Relaxed structures from a DFT study of an adlayer of CuCp on Al-terminated θ-CuAl2(001)

They can include metastable forms and reference structures, such as a clean host or a free molecule. Learned potentials proposed many of the starting structures, and made any amorphous part.

A slab (Al64C40Cu32H40), relaxed in rev-vdW-DF2 with the first 48 atoms held:
176
Lattice="12.0884 0 0 0 12.0884 0 0 0 27.5" pbc="T T F"
Al 3.979 0.957 6
Al 10.023 0.957 6
Al 0.957 2.065 6
Al 7.001 2.065 6
Al 5.088 3.979 6
Al 11.132 3.979 6
Al 2.065 5.088 6
Al 8.11 5.088 6
Al 3.979 7.001 6
Al 10.023 7.001 6
Al 0.957 8.11 6
Al 7.001 8.11 6
Al 5.088 10.023 6
Al 11.132 10.023 6
Al 2.065 11.132 6
Al 8.11 11.132 6
Cu 0 0 7.218
Cu 6.044 0 7.218
Cu 3.022 3.022 7.218
Cu 9.066 3.022 7.218
Cu 0 6.044 7.218
Cu 6.044 6.044 7.218
Cu 3.022 9.066 7.218
Cu 9.066 9.066 7.218
Al 2.065 0.957 8.435
Al 8.11 0.957 8.435
Al 5.088 2.065 8.435
Al 11.132 2.065 8.435
Al 0.957 3.979 8.435
Al 7.001 3.979 8.435
Al 3.979 5.088 8.435
Al 10.023 5.088 8.435
Al 2.065 7.001 8.435
Al 8.11 7.001 8.435
Al 5.088 8.11 8.435
Al 11.132 8.11 8.435
Al 0.957 10.023 8.435
Al 7.001 10.023 8.435
Al 3.979 11.132 8.435
Al 10.023 11.132 8.435
Cu 0 0 9.653
Cu 6.044 0 9.653
Cu 3.022 3.022 9.653
Cu 9.066 3.022 9.653
Cu 0 6.044 9.653
Cu 6.044 6.044 9.653
Cu 3.022 9.066 9.653
Cu 9.066 9.066 9.653
Al 10.036 0.967 10.843
Al 7.006 2.072 10.792
Al 11.207 3.906 10.764
Al 2.094 5.105 10.811
Al 8.124 5.121 10.847
Al 3.994 7.014 10.846
Al 0.962 8.117 10.793
Al 5.161 9.95 10.764
Al 8.136 11.147 10.814
Al 2.08 11.166 10.846
Al 3.96 0.931 10.852
Al 1.023 1.969 10.905
Al 5.101 3.952 10.87
Al 10.004 6.975 10.851
Al 7.067 8.013 10.905
Al 11.143 9.998 10.873
Cu 9.131 3.079 12.042
Cu 3.088 9.125 12.045
Cu 12.086 5.98 12.061
Cu 6.038 12.022 12.061
Cu 3.042 2.992 12.166
Cu 6.034 5.988 12.15
Cu 9.083 9.035 12.169
Cu 12.076 12.032 12.15
Al 0.836 3.841 13.031
Al 6.872 9.88 13.032
Al 5.157 2.038 13.101
Al 3.874 5.146 13.077
Al 11.198 8.082 13.1
Al 9.916 11.193 13.083
Al 7.859 1.127 13.189
Al 7.092 4.008 13.213
Al 10.13 5.046 13.226
Al 1.815 7.174 13.196
Al 1.046 10.051 13.207
Al 4.087 11.09 13.233
Al 11.023 1.897 13.341
Al 4.967 7.931 13.356
Al 1.694 1.221 13.593
Al 7.728 7.267 13.603
Cu 9.039 2.937 14.509
Cu 2.981 8.985 14.516
H 4.903 4.037 14.947
H 10.973 10.114 14.932
Cu 9.211 0.519 15.028
Cu 3.197 6.565 15.018
Cu 6.699 2.312 15.144
Cu 0.634 8.373 15.143
H 4.204 0.451 15.323
C 10.404 5.413 15.281
H 10.219 6.494 15.319
C 4.364 11.455 15.287
H 0.55 5.4 15.359
H 6.598 11.391 15.387
C 4.253 4.734 15.488
C 10.308 10.797 15.474
H 2.295 3.633 15.555
C 11.712 4.889 15.612
H 8.38 9.641 15.56
C 5.657 10.903 15.632
C 2.918 4.443 15.935
C 9.444 4.51 15.926
C 8.988 10.465 15.937
C 3.379 10.573 15.923
Cu 1.84 1.307 16.014
Cu 7.859 7.33 16.029
H 2.35 10.864 16.131
H 11.772 0.267 16.218
H 8.415 4.781 16.15
H 5.744 6.265 16.232
C 11.575 3.725 16.347
C 4.745 5.831 16.282
C 10.783 11.898 16.274
C 5.487 9.742 16.365
H 4.561 2.31 16.515
C 10.181 3.481 16.541
H 10.579 8.366 16.497
C 4.086 9.528 16.546
H 0.288 3.09 16.732
H 6.273 9.092 16.757
C 5.565 2.159 16.918
H 6.414 4.256 16.858
C 2.586 5.362 16.944
C 11.577 8.213 16.911
H 0.346 10.307 16.861
C 8.644 11.365 16.958
C 9.753 0.149 17.18
H 9.748 2.701 17.155
C 6.512 3.225 17.182
C 3.714 6.204 17.175
H 3.628 8.762 17.159
C 0.437 9.275 17.184
H 1.642 5.416 17.474
H 7.706 11.389 17.5
C 5.874 1.109 17.846
C 11.872 7.161 17.842
H 5.343 0.162 17.926
H 3.037 0.411 17.93
H 11.336 6.217 17.916
H 9.018 6.394 17.949
H 3.787 6.965 17.945
H 9.81 0.906 17.956
C 2.216 1.134 18.008
C 8.204 7.124 18.027
C 7.354 2.8 18.236
C 1.266 8.847 18.247
H 3.373 3.041 18.364
H 9.382 9.025 18.353
C 0.906 0.753 18.518
C 2.443 2.49 18.479
H 6.455 5.767 18.509
C 8.448 8.483 18.483
H 0.472 11.846 18.456
C 6.946 1.513 18.644
C 6.899 6.758 18.559
H 8.145 3.398 18.688
C 0.849 7.562 18.652
H 2.055 9.441 18.708
C 0.362 1.843 19.183
C 1.309 2.913 19.159
C 6.372 7.859 19.22
C 7.327 8.922 19.173
H 7.401 0.927 19.443
H 1.293 6.974 19.455
H 1.165 3.893 19.615
H 7.195 9.907 19.621
H 11.476 1.875 19.671
H 5.405 7.903 19.721

A slab (Al64C40Cu32H40), relaxed in rev-vdW-DF2 with the first 48 atoms held:
176
Lattice="12.0884 0 0 0 12.0884 0 0 0 27.5" pbc="T T F"
Al 3.979 0.957 6
Al 10.023 0.957 6
Al 0.957 2.065 6
Al 7.001 2.065 6
Al 5.088 3.979 6
Al 11.132 3.979 6
Al 2.065 5.088 6
Al 8.11 5.088 6
Al 3.979 7.001 6
Al 10.023 7.001 6
Al 0.957 8.11 6
Al 7.001 8.11 6
Al 5.088 10.023 6
Al 11.132 10.023 6
Al 2.065 11.132 6
Al 8.11 11.132 6
Cu 0 0 7.218
Cu 6.044 0 7.218
Cu 3.022 3.022 7.218
Cu 9.066 3.022 7.218
Cu 0 6.044 7.218
Cu 6.044 6.044 7.218
Cu 3.022 9.066 7.218
Cu 9.066 9.066 7.218
Al 2.065 0.957 8.435
Al 8.11 0.957 8.435
Al 5.088 2.065 8.435
Al 11.132 2.065 8.435
Al 0.957 3.979 8.435
Al 7.001 3.979 8.435
Al 3.979 5.088 8.435
Al 10.023 5.088 8.435
Al 2.065 7.001 8.435
Al 8.11 7.001 8.435
Al 5.088 8.11 8.435
Al 11.132 8.11 8.435
Al 0.957 10.023 8.435
Al 7.001 10.023 8.435
Al 3.979 11.132 8.435
Al 10.023 11.132 8.435
Cu 0 0 9.653
Cu 6.044 0 9.653
Cu 3.022 3.022 9.653
Cu 9.066 3.022 9.653
Cu 0 6.044 9.653
Cu 6.044 6.044 9.653
Cu 3.022 9.066 9.653
Cu 9.066 9.066 9.653
Al 9.997 0.936 10.835
Al 7.015 2.067 10.795
Al 5.117 3.946 10.816
Al 11.21 3.933 10.819
Al 2.104 5.114 10.805
Al 8.122 5.128 10.817
Al 10.022 6.981 10.846
Al 0.967 8.125 10.821
Al 5.144 9.988 10.822
Al 2.058 11.161 10.81
Al 3.96 0.944 10.855
Al 0.996 1.987 10.864
Al 3.997 7.04 10.852
Al 7.045 8.039 10.872
Al 11.098 9.996 10.913
Al 8.104 11.118 10.871
Cu 9.14 3.093 12.018
Cu 0.046 5.982 12.102
Cu 6.029 5.993 12.092
Cu 3.103 9.157 12.072
Cu 6.003 12.047 12.084
Cu 11.987 12.006 12.137
Cu 3.073 3.011 12.153
Cu 9.056 9.008 12.167
Al 3.877 5.171 13.03
Al 5.231 2.134 13.111
Al 0.901 3.826 13.081
Al 11.241 8.1 13.099
Al 6.828 9.863 13.098
Al 7.926 1.12 13.174
Al 7.13 4.122 13.249
Al 10.1 5.164 13.236
Al 1.841 1.038 13.315
Al 10.99 1.847 13.333
Al 1.86 7.208 13.295
Al 1.115 10.14 13.266
Al 9.848 11.145 13.253
Al 3.874 11.307 13.276
Al 4.973 7.883 13.373
Al 7.784 7.155 13.531
Cu 9.1 3.155 14.419
Cu 3.032 9.013 14.564
Cu 3.442 6.58 15.047
H 10.94 9.88 14.955
Cu 0.567 2.362 15.135
Cu 9.116 0.907 15.224
Cu 6.843 2.311 15.156
H 5.354 4.403 15.217
Cu 0.65 8.484 15.173
H 6.753 11.351 15.198
H 10.245 6.287 15.333
C 10.134 10.563 15.284
C 4.526 11.499 15.278
H 4.467 0.496 15.361
C 10.569 5.234 15.38
H 0.686 5.547 15.438
C 5.811 10.859 15.433
H 2.726 3.808 15.528
H 8.421 9.131 15.538
C 11.924 4.932 15.721
C 4.631 4.973 15.801
C 8.93 10.033 15.881
H 1.188 0.072 15.954
H 11.435 0.161 16.012
H 3.24 1.755 15.977
C 3.252 4.629 16.004
Cu 7.945 6.915 15.986
C 3.571 10.645 15.972
C 9.742 4.267 16.106
C 5.644 9.658 16.103
C 10.5 11.716 16.09
H 8.691 4.423 16.347
H 6.41 8.918 16.322
H 2.586 10.951 16.306
C 4.266 9.513 16.437
C 1.248 0.949 16.604
H 4.796 2.571 16.592
C 11.949 3.83 16.601
H 10.623 8.337 16.552
C 4.938 6.071 16.655
C 2.488 1.68 16.755
C 10.602 3.424 16.828
H 5.913 6.544 16.783
C 5.757 2.209 16.945
H 0.271 10.383 16.868
C 8.547 10.847 16.93
C 2.728 5.511 16.983
C 11.617 8.251 16.986
H 6.836 4.179 17.122
H 3.839 8.75 17.074
C 9.51 11.898 17.072
H 0.712 3.501 17.206
C 0.446 9.355 17.173
C 6.817 3.111 17.323
H 1.721 5.528 17.381
C 3.768 6.382 17.389
H 10.295 2.617 17.486
H 7.658 10.746 17.543
H 5.239 0.171 17.749
C 5.905 1.032 17.759
H 9.12 7.976 17.838
H 9.51 0.55 17.868
C 0.602 0.999 17.901
C 11.978 7.249 17.937
C 2.545 2.21 18.034
C 8.195 7.406 17.976
H 11.46 6.302 18.08
H 11.78 0.48 18.184
H 3.683 7.135 18.165
C 1.339 8.99 18.216
C 7.582 2.474 18.326
H 9.03 5.334 18.345
H 3.338 2.837 18.439
C 8.226 6.047 18.506
H 6.76 9.083 18.514
C 7.006 1.211 18.596
C 7.044 8.038 18.61
H 2.129 9.626 18.614
C 1.38 1.777 18.742
C 0.979 7.713 18.686
H 8.431 2.914 18.848
H 7.369 0.493 19.331
C 7.129 5.867 19.33
C 6.409 7.106 19.403
H 1.473 7.168 19.49
H 1.151 2.011 19.781
H 6.859 4.947 19.846
H 5.515 7.278 20.002

A slab (Al64C40Cu32H40), relaxed in rev-vdW-DF2 with the first 48 atoms held:
176
Lattice="12.0884 0 0 0 12.0884 0 0 0 27.5" pbc="T T F"
Al 3.979 0.957 6
Al 10.023 0.957 6
Al 0.957 2.065 6
Al 7.001 2.065 6
Al 5.088 3.979 6
Al 11.132 3.979 6
Al 2.065 5.088 6
Al 8.11 5.088 6
Al 3.979 7.001 6
Al 10.023 7.001 6
Al 0.957 8.11 6
Al 7.001 8.11 6
Al 5.088 10.023 6
Al 11.132 10.023 6
Al 2.065 11.132 6
Al 8.11 11.132 6
Cu 0 0 7.218
Cu 6.044 0 7.218
Cu 3.022 3.022 7.218
Cu 9.066 3.022 7.218
Cu 0 6.044 7.218
Cu 6.044 6.044 7.218
Cu 3.022 9.066 7.218
Cu 9.066 9.066 7.218
Al 2.065 0.957 8.435
Al 8.11 0.957 8.435
Al 5.088 2.065 8.435
Al 11.132 2.065 8.435
Al 0.957 3.979 8.435
Al 7.001 3.979 8.435
Al 3.979 5.088 8.435
Al 10.023 5.088 8.435
Al 2.065 7.001 8.435
Al 8.11 7.001 8.435
Al 5.088 8.11 8.435
Al 11.132 8.11 8.435
Al 0.957 10.023 8.435
Al 7.001 10.023 8.435
Al 3.979 11.132 8.435
Al 10.023 11.132 8.435
Cu 0 0 9.653
Cu 6.044 0 9.653
Cu 3.022 3.022 9.653
Cu 9.066 3.022 9.653
Cu 0 6.044 9.653
Cu 6.044 6.044 9.653
Cu 3.022 9.066 9.653
Cu 9.066 9.066 9.653
Al 3.97 0.945 10.839
Al 9.996 0.967 10.83
Al 0.924 2.104 10.802
Al 5.065 3.962 10.818
Al 2.101 5.116 10.798
Al 3.952 7.011 10.83
Al 10.014 6.989 10.839
Al 6.968 8.148 10.802
Al 11.11 10.006 10.818
Al 8.145 11.16 10.798
Al 6.995 2.107 10.864
Al 11.053 4.033 10.87
Al 8.133 5.101 10.861
Al 0.952 8.151 10.864
Al 5.009 10.077 10.87
Al 2.089 11.145 10.861
Cu 0.039 0.039 12.038
Cu 6.083 6.083 12.038
Cu 6.056 0.062 12.054
Cu 2.977 2.941 12.128
Cu 0.012 6.106 12.054
Cu 9.022 8.985 12.128
Cu 9.02 3.067 12.184
Cu 2.976 9.111 12.183
Al 0.885 3.979 13.007
Al 6.93 10.023 13.007
Al 11.125 2.103 13.124
Al 3.904 5.002 13.095
Al 5.082 8.147 13.124
Al 9.948 11.046 13.096
Al 6.848 3.905 13.193
Al 0.806 9.951 13.194
Al 8.07 1.039 13.289
Al 2.026 7.084 13.29
Al 4.862 1.854 13.4
Al 10.908 7.9 13.399
Al 1.957 1.044 13.457
Al 9.921 4.993 13.544
Al 8.003 7.086 13.454
Al 3.876 11.037 13.543
Cu 5.783 5.888 14.38
Cu 11.826 11.934 14.38
Cu 12.039 5.862 14.475
Cu 5.994 11.904 14.475
Cu 5.138 3.615 15.144
Cu 11.184 9.659 15.144
H 9.553 1.217 15.224
H 3.512 7.259 15.223
C 8.474 1.138 15.365
H 2.385 4.952 15.381
C 2.432 7.181 15.365
H 8.431 10.997 15.382
H 7.134 9.718 15.549
C 1.72 1.536 15.64
H 1.085 3.676 15.552
C 1.845 5.868 15.611
C 7.767 7.578 15.638
C 7.889 11.912 15.611
C 0.821 2.643 15.723
C 6.869 8.685 15.721
H 2.799 1.623 15.796
H 8.847 7.665 15.792
Cu 10.249 5.419 16.029
Cu 4.202 11.463 16.028
C 0.957 0.371 16.067
C 11.637 2.193 16.061
C 7.003 6.414 16.066
C 5.596 8.237 16.059
H 10.757 2.822 16.188
H 4.717 8.866 16.187
C 11.709 0.784 16.303
C 7.802 2.042 16.262
H 8.042 3.099 16.335
C 5.668 6.827 16.303
C 1.763 8.086 16.264
H 2.005 9.143 16.337
H 7.436 5.465 16.366
H 1.389 11.511 16.367
C 0.816 6.02 16.573
C 6.859 12.062 16.572
H 10.932 0.181 16.774
H 4.891 6.226 16.774
C 6.863 1.342 16.992
H 4.503 2.328 16.985
C 0.823 7.387 16.994
H 10.55 8.371 16.985
C 4.522 3.418 17.128
H 0.342 5.208 17.134
C 10.568 9.461 17.127
H 6.386 11.25 17.134
H 2.292 3.725 17.315
H 8.337 9.765 17.315
C 3.29 4.043 17.595
H 8.617 4.332 17.646
C 9.335 10.085 17.594
H 2.567 10.384 17.646
H 6.225 1.72 17.778
H 0.186 7.766 17.781
H 6.63 3.765 17.936
C 5.576 4.024 17.945
C 9.556 4.843 17.862
H 0.587 9.81 17.936
C 11.621 10.068 17.945
C 3.508 10.891 17.862
H 2.799 0.949 18.073
H 8.838 6.988 18.069
C 3.55 0.193 18.292
C 9.592 6.235 18.289
H 10.835 3.107 18.545
H 4.78 9.147 18.54
C 10.618 4.173 18.588
C 3.59 4.989 18.551
C 4.568 10.214 18.585
C 9.635 11.03 18.551
C 5.012 4.974 18.77
C 11.056 11.017 18.77
H 2.873 5.618 19.078
H 8.917 11.659 19.078
C 4.609 0.334 19.187
C 10.65 6.382 19.185
C 11.278 5.113 19.366
C 5.233 11.15 19.365
H 5.554 5.608 19.471
H 11.598 11.652 19.471
H 4.9 1.261 19.68
H 10.937 7.312 19.675
H 0.051 4.92 20.004
H 6.093 10.951 20.003

A slab (Al64C40Cu32H40), relaxed in rev-vdW-DF2 with the first 48 atoms held:
176
Lattice="12.0884 0 0 0 12.0884 0 0 0 27.5" pbc="T T F"
Al 3.979 0.957 6
Al 10.023 0.957 6
Al 0.957 2.065 6
Al 7.001 2.065 6
Al 5.088 3.979 6
Al 11.132 3.979 6
Al 2.065 5.088 6
Al 8.11 5.088 6
Al 3.979 7.001 6
Al 10.023 7.001 6
Al 0.957 8.11 6
Al 7.001 8.11 6
Al 5.088 10.023 6
Al 11.132 10.023 6
Al 2.065 11.132 6
Al 8.11 11.132 6
Cu 0 0 7.218
Cu 6.044 0 7.218
Cu 3.022 3.022 7.218
Cu 9.066 3.022 7.218
Cu 0 6.044 7.218
Cu 6.044 6.044 7.218
Cu 3.022 9.066 7.218
Cu 9.066 9.066 7.218
Al 2.065 0.957 8.435
Al 8.11 0.957 8.435
Al 5.088 2.065 8.435
Al 11.132 2.065 8.435
Al 0.957 3.979 8.435
Al 7.001 3.979 8.435
Al 3.979 5.088 8.435
Al 10.023 5.088 8.435
Al 2.065 7.001 8.435
Al 8.11 7.001 8.435
Al 5.088 8.11 8.435
Al 11.132 8.11 8.435
Al 0.957 10.023 8.435
Al 7.001 10.023 8.435
Al 3.979 11.132 8.435
Al 10.023 11.132 8.435
Cu 0 0 9.653
Cu 6.044 0 9.653
Cu 3.022 3.022 9.653
Cu 9.066 3.022 9.653
Cu 0 6.044 9.653
Cu 6.044 6.044 9.653
Cu 3.022 9.066 9.653
Cu 9.066 9.066 9.653
Al 10 0.935 10.836
Al 7.018 2.067 10.794
Al 5.12 3.946 10.813
Al 11.215 3.933 10.82
Al 2.108 5.114 10.805
Al 8.126 5.128 10.816
Al 10.025 6.982 10.85
Al 0.97 8.125 10.822
Al 5.148 9.988 10.823
Al 2.062 11.16 10.809
Al 3.964 0.945 10.857
Al 1 1.986 10.865
Al 4.001 7.04 10.853
Al 7.048 8.038 10.873
Al 11.101 9.995 10.911
Al 8.107 11.117 10.872
Cu 9.148 3.094 12.018
Cu 0.053 5.984 12.103
Cu 6.036 5.99 12.092
Cu 3.11 9.156 12.07
Cu 6.01 12.049 12.082
Cu 11.995 12.004 12.137
Cu 3.08 3.01 12.153
Cu 9.061 9.009 12.169
Al 3.883 5.17 13.03
Al 5.244 2.14 13.108
Al 0.912 3.83 13.083
Al 11.251 8.104 13.1
Al 6.833 9.865 13.104
Al 7.937 1.119 13.169
Al 10.112 5.163 13.243
Al 1.854 1.033 13.312
Al 11.007 1.851 13.326
Al 7.148 4.129 13.257
Al 1.871 7.208 13.296
Al 1.13 10.144 13.269
Al 9.857 11.145 13.254
Al 3.886 11.305 13.277
Al 4.984 7.881 13.368
Al 7.797 7.152 13.528
Cu 9.118 3.148 14.421
Cu 3.05 9.013 14.565
Cu 3.458 6.58 15.047
H 10.967 9.889 14.952
Cu 0.587 2.357 15.132
Cu 9.116 0.897 15.225
Cu 6.859 2.312 15.154
H 5.379 4.41 15.211
Cu 0.668 8.487 15.173
H 6.787 11.346 15.194
H 10.27 6.286 15.338
C 10.158 10.567 15.283
C 4.559 11.493 15.274
H 4.503 0.49 15.354
C 10.596 5.234 15.386
H 0.712 5.55 15.444
C 5.844 10.851 15.424
H 2.756 3.805 15.53
H 8.457 9.123 15.547
C 11.95 4.933 15.724
C 4.656 4.977 15.798
H 1.214 0.064 15.944
C 8.961 10.028 15.888
H 11.45 0.176 16.003
H 3.266 1.749 15.963
C 3.279 4.628 16.005
Cu 7.969 6.899 15.982
C 3.606 10.642 15.973
C 9.77 4.261 16.106
C 5.678 9.651 16.097
C 10.52 11.724 16.086
H 8.719 4.414 16.349
H 6.443 8.91 16.315
H 2.623 10.949 16.31
C 4.301 9.508 16.436
C 1.276 0.942 16.594
H 4.818 2.574 16.593
C 11.978 3.826 16.6
H 10.65 8.337 16.56
C 2.517 1.673 16.743
C 4.962 6.074 16.653
C 10.633 3.417 16.825
H 5.936 6.552 16.777
C 5.778 2.21 16.945
H 0.295 10.387 16.868
C 8.578 10.84 16.939
C 2.756 5.506 16.987
C 11.646 8.254 16.992
H 6.861 4.179 17.122
H 3.875 8.745 17.073
C 9.534 11.899 17.074
H 0.742 3.497 17.201
C 0.474 9.36 17.173
C 6.841 3.11 17.323
H 1.75 5.519 17.388
C 3.793 6.38 17.391
H 10.327 2.606 17.479
H 7.693 10.733 17.556
H 5.261 0.171 17.746
C 5.927 1.032 17.756
H 9.149 7.962 17.832
H 9.534 0.551 17.87
C 0.633 0.99 17.892
C 12.014 7.254 17.943
C 2.576 2.201 18.023
C 8.223 7.393 17.971
H 11.498 6.305 18.088
H 11.812 0.469 18.177
H 3.707 7.133 18.168
C 1.372 8.998 18.213
C 7.607 2.471 18.323
H 9.059 5.322 18.345
H 3.369 2.827 18.428
C 8.255 6.036 18.506
H 6.788 9.072 18.506
C 7.03 1.208 18.591
C 7.073 8.027 18.605
H 2.163 9.636 18.607
C 1.412 1.766 18.733
C 1.017 7.722 18.687
H 8.458 2.908 18.844
H 7.394 0.488 19.324
C 7.16 5.859 19.333
C 6.44 7.098 19.402
H 1.515 7.178 19.489
H 1.186 1.999 19.773
H 6.891 4.941 19.852
H 5.546 7.272 20.003
